Relaxed structures: Pd(001) on BeO(10−10) (wurtzite structure)

The metal film is strained to fit the substrate, and the learned potential PET-MAD placed it. DFT then relaxed the substrate's upper half and the film's two nearest planes, with the rest of the film rigid.

The substrate's slab alone (64 Be and 64 O atoms), relaxed in r2SCAN+rVV10:
128
Lattice="0 8.7249 0 -10.7467 -4.3624 0 0 0 26.7282" pbc="T T F"
O -8.061 -2.309 5.5
O -8.061 2.053 5.5
O -5.374 2.053 5.5
O -2.688 2.053 5.5
O -0.001 2.053 5.5
O -5.374 6.415 5.5
O -2.688 6.415 5.5
O -0.001 6.415 5.5
Be -8.06 -0.842 5.75
Be -5.374 -0.842 5.75
Be -2.687 -0.842 5.75
Be -8.06 3.52 5.75
Be -5.374 3.52 5.75
Be -2.687 3.52 5.75
Be -0.001 3.52 5.75
Be -0.001 7.883 5.75
Be -9.404 -2.868 6.079
Be -9.404 1.495 6.079
Be -6.717 1.495 6.079
Be -4.031 1.495 6.079
Be -1.344 1.495 6.079
Be -6.717 5.857 6.079
Be -4.031 5.857 6.079
Be -1.344 5.857 6.079
O -9.404 -0.152 6.15
O -6.718 -0.152 6.15
O -4.031 -0.152 6.15
O -1.344 -0.151 6.15
O -9.404 4.211 6.15
O -6.718 4.211 6.15
O -4.031 4.211 6.15
O -1.344 4.211 6.15
O -9.403 -2.709 7.819
O -6.717 -2.709 7.819
Be -9.404 0.046 7.84
Be -6.717 0.046 7.84
Be -4.03 0.046 7.84
Be -1.344 0.046 7.84
O -9.403 1.653 7.819
O -6.717 1.653 7.819
O -4.03 1.653 7.819
O -1.343 1.653 7.819
Be -9.404 4.408 7.84
Be -6.717 4.408 7.84
Be -4.03 4.408 7.84
Be -1.344 4.408 7.84
O -4.03 6.016 7.819
O -1.343 6.016 7.819
Be -8.06 -2.176 8.544
Be -5.373 -2.176 8.544
O -8.06 -0.528 8.544
O -5.373 -0.529 8.544
O -2.687 -0.528 8.544
Be -8.06 2.186 8.544
Be -5.373 2.186 8.544
Be -2.687 2.186 8.544
Be 0 2.186 8.544
O -8.06 3.834 8.544
O -5.373 3.834 8.544
O -2.687 3.834 8.544
O 0 3.834 8.544
Be -2.687 6.549 8.544
Be 0 6.549 8.544
O 0 8.196 8.544
O -8.063 -2.712 10.136
Be -8.063 0.004 10.136
Be -5.376 0.004 10.136
Be -2.689 0.004 10.136
Be -0.003 0.004 10.136
O -8.063 1.651 10.136
O -5.376 1.651 10.136
O -2.689 1.651 10.136
O -0.003 1.651 10.136
Be -8.063 4.367 10.136
Be -5.376 4.367 10.136
Be -2.689 4.367 10.136
Be -0.003 4.367 10.136
O -5.376 6.013 10.136
O -2.689 6.013 10.136
O -0.003 6.013 10.136
Be -9.406 -2.138 10.828
Be -6.72 -2.138 10.828
O -9.406 -0.531 10.846
O -6.719 -0.531 10.846
O -4.033 -0.531 10.846
O -1.346 -0.531 10.846
Be -9.406 2.225 10.828
Be -6.72 2.225 10.828
Be -4.033 2.225 10.828
Be -1.346 2.225 10.828
O -9.406 3.831 10.846
O -6.719 3.831 10.846
O -4.033 3.831 10.846
O -1.346 3.831 10.846
Be -4.033 6.587 10.828
Be -1.346 6.587 10.828
O -9.407 -2.336 12.523
O -6.72 -2.336 12.523
O -9.407 2.027 12.523
O -6.72 2.027 12.523
O -4.034 2.027 12.523
O -1.347 2.027 12.523
O -4.034 6.389 12.523
O -1.347 6.389 12.523
Be -9.407 -0.692 12.6
Be -6.721 -0.691 12.6
Be -4.034 -0.692 12.6
Be -9.407 3.671 12.6
Be -6.721 3.671 12.6
Be -4.034 3.671 12.6
Be -1.347 3.671 12.6
Be -1.347 8.033 12.6
Be -8.064 -3.027 12.916
Be -8.064 1.335 12.916
Be -5.377 1.335 12.916
Be -2.691 1.335 12.916
Be -0.004 1.335 12.916
Be -5.377 5.698 12.916
Be -2.691 5.698 12.916
Be -0.004 5.698 12.916
O -8.064 -0.13 13.166
O -5.377 -0.131 13.166
O -2.691 -0.13 13.166
O -8.064 4.232 13.166
O -5.377 4.232 13.166
O -2.691 4.232 13.166
O -0.004 4.232 13.166
O -0.004 8.594 13.166

The strained film alone (48 Pd atoms), relaxed in r2SCAN+rVV10:
48
Lattice="0 8.7249 0 -10.7467 -4.3624 0 0 0 26.7282" pbc="T T F"
Pd -8.091 -0.53 15.548
Pd -5.404 0.561 15.548
Pd -2.718 1.651 15.548
Pd -8.987 2.015 15.548
Pd -0.031 2.742 15.548
Pd -6.3 3.106 15.548
Pd -3.613 4.196 15.548
Pd -9.882 4.56 15.548
Pd -0.927 5.287 15.548
Pd -7.196 5.65 15.548
Pd -4.509 6.741 15.548
Pd -1.822 7.832 15.548
Pd -8.986 -2.347 17.422
Pd -6.3 -1.256 17.422
Pd -3.613 -0.166 17.422
Pd -9.882 0.198 17.422
Pd -0.926 0.925 17.422
Pd -7.195 1.289 17.422
Pd -4.508 2.379 17.422
Pd -1.822 3.47 17.422
Pd -8.091 3.833 17.422
Pd -5.404 4.924 17.422
Pd -2.717 6.014 17.422
Pd -0.031 7.105 17.422
Pd -8.089 -0.528 19.296
Pd -5.403 0.563 19.296
Pd -2.716 1.653 19.296
Pd -8.985 2.017 19.296
Pd -0.029 2.744 19.296
Pd -6.298 3.107 19.296
Pd -3.612 4.198 19.296
Pd -9.881 4.562 19.296
Pd -0.925 5.289 19.296
Pd -7.194 5.652 19.296
Pd -4.507 6.743 19.296
Pd -1.821 7.833 19.296
Pd -8.985 -2.346 21.241
Pd -6.298 -1.255 21.241
Pd -3.612 -0.164 21.241
Pd -9.881 0.199 21.241
Pd -0.925 0.926 21.241
Pd -7.194 1.29 21.241
Pd -4.507 2.38 21.241
Pd -1.821 3.471 21.241
Pd -8.089 3.834 21.241
Pd -5.403 4.925 21.241
Pd -2.716 6.016 21.241
Pd -0.029 7.106 21.241
